Relaxed crystal structures

MnCrF6 (P21/c), relaxed in r2SCAN+U:
{"group": "P2_1/c", "cell": {"a": 7.261, "b": 5.059, "c": 5.286, "beta": 95.76}, "sites": [["Mn", "2a", 0, 0, 0], ["Cr", "2b", 0.5, 0, 0], ["F", "4e", 0.0657, 0.1666, 0.3014], ["F", "4e", 0.2498, 0.6204, 0.4886], ["F", "4e", 0.441, 0.196, 0.6925]]}

Na3Cr4F12 (R-3), relaxed in r2SCAN+U:
{"group": "R-3", "cell": {"a": 11.143, "c": 6.915}, "sites": [["Cr", "3a", 0, 0, 0], ["Cr", "9e", 0.5, 0, 0], ["Na", "9d", 0.5, 0, 0.5], ["F", "18f", 0.1561, 0.028, 0.8449], ["F", "18f", 0.964, 0.2433, 0.4473]]}

K3Cr4F12 (Pm), relaxed in r2SCAN+U:
{"group": "Pm", "cell": {"a": 7.079, "b": 5.661, "c": 7.155, "beta": 106.81}, "sites": [["K", "1a", 0, 0, 0], ["K", "1a", 0.4912, 0, 0.5172], ["K", "1b", 0.7365, 0.5, 0.2472], ["Cr", "1a", 0.4914, 0, 0.0042], ["Cr", "1a", 0.9993, 0, 0.5098], ["Cr", "1b", 0.243, 0.5, 0.2607], ["Cr", "1b", 0.7499, 0.5, 0.7527], ["F", "1a", 0.2629, 0, 0.7754], ["F", "1a", 0.7227, 0, 0.2364], ["F", "1b", 0.0102, 0.5, 0.0386], ["F", "1b", 0.4776, 0.5, 0.4811], ["F", "2c", 0.1166, 0.2459, 0.3741], ["F", "2c", 0.3648, 0.2521, 0.1471], ["F", "2c", 0.6435, 0.249, 0.8844], ["F", "2c", 0.8549, 0.2451, 0.616]]}
